Relaxed structures: PdCoO2 on InGaAs2(110)

The contact is strained to fit the semiconductor's face, in one or more orientations, and the learned potential PET-MAD chose the terminations. DFT then relaxed each cell, with the semiconductor's middle held.

A periodic cell with two interfaces (As36Co33Ga18In21O70Pd22), relaxed in r2SCAN:
200
Lattice="4.1541 5.9201 0 -8.3083 5.9201 0 0.3664 3.8324 42.071" pbc="T T T"
Ga -4.154 5.92 1.038
Ga 0 5.92 1.038
As -6.231 7.283 1.038
As -2.077 7.283 1.038
As 2.077 7.283 1.038
Ga -4.154 11.84 1.038
In -2.077 2.96 3.116
As -4.154 4.557 3.116
As 0 4.557 3.116
In -6.231 8.88 3.116
In -2.077 8.88 3.116
As -4.154 10.477 3.116
Ga -4.154 5.92 5.193
Ga 0 5.92 5.193
As -6.231 7.283 5.193
As -2.077 7.283 5.193
As 2.077 7.283 5.193
Ga -4.154 11.84 5.193
In -2.076 3.147 7.107
As -4.273 4.506 7.229
As 0.097 4.585 7.187
In -6.14 8.866 7.262
As -4.097 10.516 7.334
In -2.131 8.675 7.441
Ga -0.209 5.736 9.345
As -6.137 7.257 9.341
Ga -4.128 12.066 9.331
As 2.35 7.796 9.392
Ga -4.332 5.473 9.58
As -2.289 7.024 9.623
O 0.746 7.237 9.862
O 0.358 4.305 10.392
In -6.115 9.297 10.933
In -1.089 8.986 11.116
As -3.811 10.463 11.115
In -1.232 3.348 11.424
O -4.045 11.138 12.883
O -0.321 2.085 12.982
O -0.723 4.705 13.018
O -3.325 5.81 13.003
O 1.578 6.34 12.979
O -5.96 6.899 12.991
O -1.039 7.498 12.95
O 1.255 9.061 12.971
O -6.344 9.551 13.018
O -1.387 10.08 12.997
O -3.683 8.495 13.052
Co 3.167 6.508 13.929
Co -2.431 11.36 13.945
Co -3.944 4.377 13.984
Co 0.938 4.909 13.967
Co -1.728 5.997 13.951
Co -4.345 7.042 13.961
Co 0.578 7.581 13.953
Co -6.983 8.104 13.992
Co -2.069 8.665 14.015
Co -4.708 9.717 13.998
Co -1.323 3.287 14.089
O 2.553 5.067 14.931
O -0.086 6.147 14.932
O -3.492 12.563 14.92
O 0.302 3.445 14.989
O -2.349 4.558 14.983
O -5.009 5.589 14.952
O -2.726 7.21 14.96
O 2.188 7.712 14.966
O -5.377 8.286 14.967
O -0.433 8.825 14.966
O -3.105 9.913 14.96
Pd 2.562 5.067 16.93
Pd -4.996 5.596 16.942
Pd -0.075 6.143 16.929
Pd -2.717 7.215 16.945
Pd -5.367 8.294 16.949
Pd -0.441 8.829 16.946
Pd -3.101 9.906 16.944
Pd -3.475 12.588 16.923
Pd 0.303 3.449 16.961
Pd -2.345 4.538 16.962
Pd 2.194 7.739 16.952
O -4.98 5.601 18.947
O -0.074 6.138 18.941
O -2.716 7.217 18.948
O -5.357 8.296 18.948
O -3.088 9.907 18.948
O -5.735 10.983 18.939
O -3.472 12.602 18.936
O 0.307 3.452 18.959
O -2.336 4.525 18.96
O 2.195 7.761 18.951
O -0.445 8.834 18.952
Co -0.72 4.689 19.931
Co -3.366 5.765 19.928
Co 1.544 6.303 19.918
Co -6.008 6.842 19.918
Co -1.098 7.38 19.922
Co 3.811 7.919 19.925
Co -3.741 8.457 19.925
Co 1.168 8.995 19.934
Co -6.383 9.534 19.925
Co -1.475 10.071 19.928
Co -4.119 11.147 19.917
O -1.368 3.235 20.917
O 0.898 4.854 20.903
O -1.749 5.931 20.901
O 3.159 6.463 20.892
O -4.395 7.005 20.897
O 0.516 7.537 20.896
O -7.033 8.078 20.897
O -2.124 8.617 20.904
O -4.766 9.697 20.902
O 0.139 10.234 20.914
O -2.505 11.313 20.898
Pd -1.353 3.244 22.927
Pd 0.902 4.844 22.905
Pd -1.755 5.924 22.895
Pd 3.156 6.469 22.888
Pd -4.383 7.013 22.896
Pd 0.529 7.547 22.894
Pd -7.027 8.096 22.894
Pd -2.115 8.638 22.907
Pd -4.747 9.709 22.909
Pd 0.152 10.237 22.923
Pd -2.493 11.315 22.901
O 0.919 4.826 24.903
O -1.757 5.913 24.881
O 3.154 6.468 24.872
O -4.376 7.024 24.881
O 0.539 7.563 24.874
O -7.023 8.117 24.881
O -2.111 8.66 24.901
O 2.815 9.178 24.938
O -4.716 9.725 24.907
O 0.175 10.241 24.931
O -2.475 11.318 24.893
Co -0.105 6.092 25.809
Co -2.769 7.164 25.841
Co -5.404 8.27 25.824
Co -3.523 12.56 25.821
Co 0.273 3.412 25.926
Co -2.376 4.506 25.928
Co 2.148 7.695 25.852
Co -0.518 8.809 25.882
Co -3.094 9.905 25.92
Co -5.772 10.935 25.88
Co -0.85 11.479 25.896
O 1.51 6.248 26.831
O -1.174 7.318 26.788
O -1.922 12.769 26.799
O -0.757 4.725 26.923
O -3.385 5.746 26.856
O 3.758 7.813 26.857
O -3.746 8.433 26.925
O -6.397 9.448 26.897
O -1.493 10.04 26.869
O -4.201 11.184 26.897
O 1.09 8.893 26.963
In -0.798 6.324 28.601
In -6.104 7.949 28.66
In -4.832 12.542 28.683
As -3.554 7.982 28.813
As 1.089 8.246 28.756
O -2.638 11.923 29.271
O -3.788 14.346 29.455
Ga 0.303 9.898 30.394
As -5.865 11.042 30.605
As -1.677 5.161 30.71
Ga -3.836 9.624 30.697
As -1.906 11.095 30.654
Ga 0.311 3.718 30.823
In 2.412 6.802 32.649
As 0.385 8.519 32.578
In -1.626 6.846 32.723
As -3.787 8.314 32.777
In -1.72 12.687 32.759
As -3.784 14.274 32.879
As -1.699 5.22 34.787
Ga 0.388 9.743 34.773
Ga -3.809 9.752 34.806
As -5.878 11.146 34.769
As -1.707 11.078 34.807
Ga 0.364 3.861 34.864
In -1.711 6.792 36.878
In 2.444 6.792 36.878
As -3.788 8.39 36.878
As 0.366 8.39 36.878
In -1.711 12.712 36.878
As -3.788 14.31 36.878
Ga 0.366 3.832 38.955
As -1.711 5.195 38.955
Ga -3.788 9.752 38.955
Ga 0.366 9.752 38.955
As -5.865 11.115 38.955
As -1.711 11.115 38.955
In -1.711 6.792 41.032
In 2.444 6.792 41.032
As -3.788 8.39 41.032
As 0.366 8.39 41.032
In -1.711 12.712 41.032
As -3.788 14.31 41.032

A periodic cell with two interfaces (As33Co33Ga19In19O68Pd22), relaxed in r2SCAN:
194
Lattice="4.1541 5.9201 0 -8.3083 5.9201 0 -1.2612 3.0912 39.8784" pbc="T T T"
Ga -4.154 5.92 1.038
Ga 0 5.92 1.038
As -6.231 7.283 1.038
As -2.077 7.283 1.038
As 2.077 7.283 1.038
Ga -4.154 11.84 1.038
In -2.077 2.96 3.116
As -4.154 4.557 3.116
As 0 4.557 3.116
In -6.231 8.88 3.116
In -2.077 8.88 3.116
As -4.154 10.477 3.116
Ga -4.154 5.92 5.193
Ga 0 5.92 5.193
As -6.231 7.283 5.193
As -2.077 7.283 5.193
As 2.077 7.283 5.193
Ga -4.154 11.84 5.193
As -4.146 10.245 7.115
As -4.236 4.579 7.241
As 0.087 4.684 7.258
In -6.351 8.774 7.287
In -2.026 3.096 7.366
In -2.021 8.703 7.402
Ga 1.326 5.742 9.157
Ga -4.616 6.045 9.247
As -4.344 11.315 9.274
As -6.772 7.277 9.404
As -2.498 7.33 9.609
As 1.262 8.095 9.736
O 0.6 4.769 10.542
In -1.48 5.084 10.967
In -3.582 9.254 11.127
In -4.492 4.143 11.201
In -6.483 9.153 11.365
Ga 2.245 7.52 11.819
O -0.485 1.107 12.997
O -2.243 3.152 13.022
O -4.169 5.337 13.047
O -1.5 5.882 13.026
O 1.158 6.511 13.04
O -3.431 8.103 13.035
O -0.742 8.67 13.009
O -2.686 10.688 13.01
O 0.397 3.708 13.087
O -6.096 7.568 13.068
O -5.339 10.211 13.113
Co -2.662 4.814 14.049
Co -0.009 5.34 14.046
Co -7.212 6.4 14.01
Co -4.573 6.966 14.017
Co -1.911 7.507 13.993
Co -0.764 2.652 14.109
Co 2.613 5.873 14.108
Co 0.717 8.057 14.089
Co -3.806 9.636 14.088
Co -1.173 10.19 14.061
Co -6.444 9.091 14.154
O -3.81 3.722 15.04
O -1.144 4.255 15.03
O -5.725 5.865 14.999
O -3.047 6.392 14.982
O -0.428 6.928 15.009
O -2.293 9.061 15.025
O -4.183 11.226 15.038
O 1.474 4.786 15.074
O 2.22 7.479 15.067
O -7.594 7.954 15.06
O -4.927 8.511 15.063
Pd -3.808 3.716 17.036
Pd -1.154 4.254 17.035
Pd -5.71 5.864 17.018
Pd -3.053 6.393 17.008
Pd -0.417 6.938 17.022
Pd -2.294 9.078 17.029
Pd -4.186 11.234 17.04
Pd 1.478 4.791 17.059
Pd 2.228 7.483 17.053
Pd -7.588 7.991 17.052
Pd -4.935 8.532 17.051
O -1.163 4.254 19.037
O -5.697 5.864 19.031
O -3.054 6.405 19.024
O -0.411 6.946 19.031
O 2.235 7.482 19.045
O -7.582 8.02 19.047
O -4.94 8.556 19.048
O -2.298 9.096 19.037
O 0.344 9.636 19.038
O -4.184 11.243 19.043
O 1.482 4.789 19.051
Co -2.306 3.147 20.014
Co 0.339 3.683 20.02
Co -4.193 5.297 20.013
Co -1.551 5.837 20.012
Co 1.091 6.375 20.016
Co -6.08 7.447 20.02
Co -3.436 7.986 20.017
Co -0.796 8.527 20.016
Co -5.323 10.137 20.023
Co -2.68 10.676 20.019
Co -4.569 12.83 20.017
O -0.804 2.574 20.988
O -2.691 4.731 20.997
O -0.05 5.269 20.997
O -7.22 6.338 21.001
O -4.576 6.877 20.997
O -1.935 7.417 21
O 0.709 7.959 20.991
O -6.466 9.029 21.001
O -3.818 9.567 21.005
O -1.177 10.111 21.003
O -5.713 11.724 20.989
Pd -0.782 2.602 22.976
Pd -2.678 4.733 23.005
Pd -0.044 5.298 23
Pd -4.574 6.886 22.999
Pd -1.929 7.434 23.01
Pd 0.702 7.987 22.985
Pd -6.458 9.033 23
Pd -3.821 9.581 23.013
Pd -1.174 10.119 23.014
Pd -5.709 11.725 22.974
Pd -3.075 12.262 23.006
O -0.749 2.63 24.976
O -2.657 4.729 25.034
O -0.039 5.328 25.028
O -4.569 6.893 25.014
O -1.906 7.447 25.042
O 0.685 8.018 24.997
O -6.457 9.044 25.017
O -3.83 9.597 25.041
O -1.175 10.125 25.047
O -5.708 11.73 24.973
O -3.096 12.262 25.034
Co 2.228 7.43 25.837
Co -1.143 4.181 25.988
Co -5.723 5.803 25.992
Co -3.06 6.329 25.975
Co -0.402 6.91 26.025
Co -7.588 7.936 25.991
Co -4.965 8.469 26.001
Co -2.321 9.018 26.009
Co 0.336 9.583 26.017
Co -6.842 10.653 25.959
Co -4.252 11.181 26.004
O -4.23 5.289 27.004
O 1.155 6.394 27.02
O -6.063 7.361 27.042
O -3.473 7.857 27.015
O 1.885 8.941 27.022
O -7.914 9.474 27.036
O -2.759 10.612 27.021
O -4.648 12.804 27.011
O -1.524 5.759 27.053
O -0.806 8.492 27.079
O -5.437 10.039 27.084
Ga 2.278 7.49 28.238
Ga -6.703 9.612 28.51
In -4.373 6.807 28.682
Ga -1.302 5.286 28.843
As -3.056 10.144 28.812
Ga -0.92 8.975 28.946
O 0.448 4.934 29.298
As -3.38 4.624 29.855
As -5.756 8.246 30.319
In -3.226 12.107 30.496
As -5.469 13.462 30.578
As -1.542 7.368 30.663
In 0.725 6.155 31.043
As -3.379 4.502 32.4
Ga -1.241 8.95 32.603
As -3.252 10.432 32.559
Ga -1.365 3.123 32.665
Ga -5.337 9.106 32.657
As -7.52 10.233 32.783
In -3.338 6.051 34.686
In 0.816 6.051 34.686
As -5.415 7.649 34.686
As -1.261 7.649 34.686
In -3.338 11.971 34.686
As -5.415 13.569 34.686
Ga -1.261 3.091 36.763
As -3.338 4.454 36.763
Ga -5.415 9.011 36.763
Ga -1.261 9.011 36.763
As -7.492 10.374 36.763
As -3.338 10.374 36.763
In -3.338 6.051 38.84
In 0.816 6.051 38.84
As -5.415 7.649 38.84
As -1.261 7.649 38.84
In -3.338 11.971 38.84
As -5.415 13.569 38.84

A periodic cell with two interfaces (As44Co45Ga22In24O91Pd30), relaxed in r2SCAN:
256
Lattice="-8.3083 0 0 -4.1541 -11.8402 0 -2.6182 1.1302 38.8934" pbc="T T T"
As -10.385 -10.478 1.038
As -6.231 -10.478 1.038
Ga -8.308 -5.92 1.038
Ga -4.154 -5.92 1.038
As -6.231 -4.557 1.038
As -2.077 -4.557 1.038
Ga -8.308 0 1.038
Ga -4.154 0 1.038
In -10.385 -8.88 3.116
In -6.231 -8.88 3.116
As -8.308 -7.283 3.116
As -4.154 -7.283 3.116
In -6.231 -2.96 3.116
In -2.077 -2.96 3.116
As -8.308 -1.363 3.116
As -4.154 -1.363 3.116
As -10.385 -10.477 5.193
As -6.231 -10.477 5.193
Ga -8.308 -5.92 5.193
Ga -4.154 -5.92 5.193
As -6.231 -4.557 5.193
As -2.077 -4.557 5.193
Ga -8.308 0 5.193
Ga -4.154 0 5.193
As -8.309 -7.345 7.134
As -4.181 -7.34 7.124
In -1.984 -3.002 7.243
In -6.193 -2.941 7.199
In -10.413 -8.905 7.335
As -4.082 -1.425 7.295
In -6.239 -8.95 7.375
As -8.268 -1.356 7.397
Ga -4.118 -5.958 9.139
Ga -8.289 -5.851 9.063
As -6.149 -4.576 9.219
As -10.37 -4.593 9.296
As -10.495 -9.708 9.821
As -4.198 -1.111 9.753
As -6.224 -9.503 9.942
As -8.338 -1.178 9.955
Ga -8.347 -10.627 10.63
In -6.227 -2.57 10.904
In -2.155 -2.47 10.881
Ga -12.576 -10.775 10.966
In -11.494 -7.538 11.025
In -7.199 -7.097 11.047
O -11.399 -10.806 12.621
O -8.512 -10.78 12.556
O -5.825 -6.113 12.649
O -5.674 -10.813 12.652
O -9.952 -8.367 12.713
O -7.168 -8.387 12.734
O -4.352 -8.409 12.722
O -11.303 -6.104 12.697
O -8.506 -6.087 12.703
O -7.128 -3.652 12.675
O -4.397 -3.663 12.673
O -9.931 -3.644 12.671
O -5.79 -1.358 12.664
O -2.946 -1.362 12.658
O -8.538 -1.336 12.691
Co -9.931 -10.002 13.625
Co -7.133 -10.018 13.649
Co -4.397 -5.275 13.649
Co -4.371 -0.548 13.623
Co -12.684 -10.012 13.734
Co -8.552 -7.636 13.743
Co -5.767 -7.638 13.734
Co -9.918 -5.275 13.665
Co -7.151 -5.273 13.691
Co -8.532 -2.898 13.689
Co -5.755 -2.908 13.731
Co -3.009 -2.913 13.711
Co -7.164 -0.549 13.669
Co -1.592 -0.548 13.678
Co -11.3 -7.636 13.79
O -8.544 -9.274 14.646
O -5.749 0.246 14.607
O -3.002 0.244 14.622
O -11.274 -9.255 14.704
O -5.778 -9.242 14.697
O -7.151 -6.85 14.706
O -9.915 -6.825 14.716
O -4.398 -6.84 14.708
O -8.54 -4.485 14.668
O -5.755 -4.498 14.675
O -3.015 -4.511 14.655
O -9.92 -2.127 14.685
O -7.151 -2.113 14.689
O -4.376 -2.09 14.674
O -8.529 0.237 14.684
Pd -5.76 0.244 16.641
Pd -2.998 0.247 16.647
Pd -11.29 -9.24 16.698
Pd -8.539 -9.244 16.665
Pd -5.771 -9.235 16.692
Pd -7.151 -6.859 16.697
Pd -4.391 -6.861 16.698
Pd -9.916 -6.849 16.703
Pd -8.537 -4.489 16.673
Pd -5.763 -4.494 16.674
Pd -3.004 -4.5 16.664
Pd -9.917 -2.124 16.676
Pd -7.154 -2.119 16.68
Pd -4.379 -2.108 16.668
Pd -8.532 0.24 16.683
O -11.305 -9.228 18.702
O -8.536 -9.223 18.684
O -5.763 -9.227 18.697
O -9.918 -6.868 18.704
O -7.153 -6.865 18.701
O -4.381 -6.869 18.7
O -11.3 -4.498 18.675
O -8.534 -4.499 18.687
O -5.771 -4.497 18.681
O -9.914 -2.125 18.682
O -7.155 -2.127 18.686
O -4.382 -2.123 18.669
O -8.533 0.241 18.69
O -5.77 0.246 18.667
O -2.993 0.248 18.666
Co -11.303 -10.818 19.681
Co -8.536 -10.814 19.662
Co -5.766 -10.816 19.676
Co -12.688 -8.449 19.692
Co -9.918 -8.449 19.691
Co -7.151 -8.448 19.685
Co -11.303 -6.081 19.679
Co -8.535 -6.081 19.687
Co -5.767 -6.08 19.68
Co -9.918 -3.711 19.67
Co -7.152 -3.711 19.675
Co -4.381 -3.71 19.656
Co -8.535 -1.344 19.681
Co -5.767 -1.34 19.662
Co -2.995 -1.339 19.658
O -5.762 -2.926 20.647
O -2.999 -2.925 20.64
O -4.381 -0.559 20.643
O -12.69 -10.039 20.676
O -9.916 -10.039 20.674
O -7.152 -10.038 20.663
O -11.303 -7.663 20.686
O -8.534 -7.667 20.685
O -5.767 -7.665 20.679
O -9.922 -5.293 20.665
O -7.149 -5.294 20.67
O -4.38 -5.289 20.651
O -8.537 -2.93 20.676
O -9.924 -0.561 20.665
O -7.146 -0.563 20.672
Pd -4.381 -5.294 22.642
Pd -5.783 -2.92 22.643
Pd -2.987 -2.916 22.631
Pd -4.387 -0.542 22.642
Pd -12.676 -10.04 22.68
Pd -9.921 -10.019 22.69
Pd -7.156 -10.029 22.667
Pd -11.312 -7.661 22.7
Pd -8.531 -7.673 22.701
Pd -5.756 -7.65 22.685
Pd -9.908 -5.3 22.666
Pd -7.166 -5.302 22.674
Pd -8.537 -2.924 22.699
Pd -9.911 -0.56 22.678
Pd -7.157 -0.571 22.691
O -4.383 -5.307 24.634
O -5.811 -2.905 24.64
O -2.967 -2.901 24.62
O -4.389 -0.523 24.636
O -12.658 -10.045 24.69
O -9.921 -9.995 24.716
O -7.163 -10.017 24.671
O -8.523 -7.68 24.732
O -11.323 -7.649 24.733
O -5.748 -7.623 24.7
O -9.89 -5.305 24.67
O -7.184 -5.312 24.686
O -8.535 -2.922 24.744
O -9.899 -0.569 24.705
O -7.17 -0.582 24.726
Co -5.757 -9.237 25.611
Co -11.31 -4.495 25.556
Co -5.765 -4.498 25.581
Co -4.382 -2.135 25.569
Co -3.001 0.236 25.648
Co -8.522 -9.26 25.721
Co -11.308 -9.221 25.703
Co -12.698 -6.853 25.713
Co -9.896 -6.864 25.701
Co -7.154 -6.873 25.714
Co -8.538 -4.54 25.702
Co -9.933 -2.143 25.702
Co -7.154 -2.15 25.729
Co -8.55 0.217 25.706
Co -5.748 0.229 25.654
O -4.375 -3.714 26.526
O -14.084 -10.795 26.644
O -3.054 -1.351 26.642
O -5.704 -1.348 26.648
O -8.539 -10.892 26.703
O -11.285 -10.833 26.728
O -12.741 -8.463 26.724
O -7.092 -8.494 26.747
O -9.898 -8.439 26.734
O -8.529 -6.1 26.69
O -11.29 -6.013 26.711
O -5.786 -6.015 26.72
O -9.961 -3.764 26.744
O -7.129 -3.795 26.753
O -8.568 -1.392 26.8
Ga -10.873 -4.751 28.114
Ga -6.401 -4.878 28.172
In -4.411 -0.866 28.33
In -5.852 -9.333 28.394
As -11.556 -10.446 28.524
In -9.922 -8.452 28.915
As -4.491 -3.489 29.034
In -8.855 -1.524 29.024
As -2.466 0.22 29.6
As -7.36 -6.353 29.825
As -9.792 -6.033 29.811
As -6.583 -0.435 29.82
O -13.172 -8.406 30.069
As -8.798 -3.186 31.431
As -8.869 -9.245 31.461
As -4.618 -3.636 31.507
As -13.049 -9.325 31.585
Ga -10.871 -10.653 31.732
Ga -6.853 -4.789 31.66
Ga -6.868 -10.647 31.767
Ga -10.699 -4.73 31.767
In -13.004 -7.75 33.701
In -8.849 -7.75 33.701
As -10.927 -6.153 33.701
As -6.772 -6.153 33.701
In -8.849 -1.83 33.701
In -4.695 -1.83 33.701
As -10.927 -0.232 33.701
As -6.772 -0.232 33.701
Ga -10.926 -10.71 35.778
Ga -6.772 -10.71 35.778
As -13.004 -9.347 35.778
As -8.849 -9.347 35.778
Ga -10.927 -4.79 35.778
Ga -6.772 -4.79 35.778
As -8.849 -3.427 35.778
As -4.695 -3.427 35.778
In -13.004 -7.75 37.855
In -8.849 -7.75 37.855
As -10.927 -6.153 37.855
As -6.772 -6.153 37.855
In -8.849 -1.83 37.855
In -4.695 -1.83 37.855
As -10.927 -0.232 37.855
As -6.772 -0.232 37.855
